Relaxed structures: In0.3125Ga0.6875Sb/In0.125Al0.875Sb on In0.25Al0.75Sb(001)

Each layer is strained to the substrate's lattice, and an alloy is one quasirandom cell.

A superlattice of the two layers (Al20Ga15In13Sb48), relaxed in r2SCAN:
96
Lattice="8.8459 0 0 0 8.8459 0 0 0 37.1712" pbc="T T T"
In 0.043 4.464 0.825
In 0.054 8.801 0.814
In 4.374 8.808 0.823
Ga 4.372 4.465 0.88
Sb 6.555 4.508 2.369
Sb 6.639 8.755 2.431
Sb 2.282 4.446 2.521
Sb 2.212 8.831 2.587
Ga 2.228 2.229 4.029
In 6.628 2.225 3.986
Ga 6.62 6.616 3.961
Ga 2.224 6.622 4.058
Sb 4.457 6.633 5.51
Sb 8.811 6.62 5.49
Sb 0.08 2.219 5.586
Sb 4.351 2.21 5.604
Ga 4.432 4.451 7.033
Ga 8.835 4.451 7.03
Ga 4.431 8.815 7.036
Ga 8.834 8.813 7.033
Sb 6.634 4.421 8.539
Sb 2.211 4.513 8.478
Sb 2.22 8.746 8.496
Sb 6.62 0.002 8.559
Ga 2.229 6.617 10.046
Ga 6.62 6.621 10.049
In 2.223 2.217 10.072
Ga 6.614 2.225 10.058
Sb 0.013 6.634 11.496
Sb 8.742 2.206 11.612
Sb 4.412 6.563 11.564
Sb 4.518 2.291 11.676
In 0 4.46 13.24
Ga 4.429 4.464 13.188
In 0 8.803 13.25
In 4.429 8.814 13.239
Sb 2.328 4.416 14.814
Sb 6.522 4.537 14.793
Sb 2.22 0.015 14.946
Sb 6.632 8.731 14.93
Ga 2.25 6.6 16.347
Ga 2.26 2.254 16.399
In 6.597 2.252 16.406
Ga 6.591 6.59 16.447
Sb 0.032 6.521 17.821
Sb 0.101 2.323 17.925
Sb 4.382 6.626 17.95
Sb 4.331 2.217 18.054
In 0.047 8.812 19.433
Al 0.049 4.458 19.494
Al 4.38 4.454 19.511
Al 4.375 8.813 19.497
Sb 6.642 4.515 20.939
Sb 6.566 8.759 20.991
Sb 2.21 4.447 21.08
Sb 2.279 8.831 21.131
Al 2.22 2.225 22.59
In 6.628 2.227 22.559
Al 2.219 6.628 22.628
Al 6.627 6.625 22.57
Sb 4.438 6.627 24.121
Sb 8.833 6.637 24.107
Sb 0.076 2.212 24.165
Sb 4.348 2.219 24.179
Al 0.007 4.436 25.644
Al 4.418 4.435 25.647
Al 0.007 8.835 25.645
Al 4.418 8.834 25.648
Sb 6.629 4.422 27.143
Sb 6.637 0.003 27.155
Sb 2.219 4.434 27.154
Sb 2.211 8.838 27.166
Al 2.222 2.219 28.664
Al 6.625 2.219 28.664
Al 2.221 6.629 28.664
Al 6.625 6.628 28.662
Sb 8.845 2.278 30.149
Sb 0.008 6.569 30.135
Sb 4.426 2.208 30.196
Sb 4.415 6.639 30.183
Al 0.012 4.431 31.709
Al 4.414 4.431 31.695
Al 4.413 8.838 31.712
In 0.014 8.839 31.779
Sb 2.22 4.414 33.231
Sb 6.63 4.501 33.181
Sb 6.519 8.766 33.315
Sb 2.332 0.013 33.365
Al 2.256 2.256 34.829
Al 2.247 6.595 34.783
Al 6.591 6.589 34.834
In 6.593 2.254 34.855
Sb 0.02 6.627 36.231
Sb 0.098 2.214 36.357
Sb 4.391 6.519 36.371
Sb 4.326 2.328 36.495
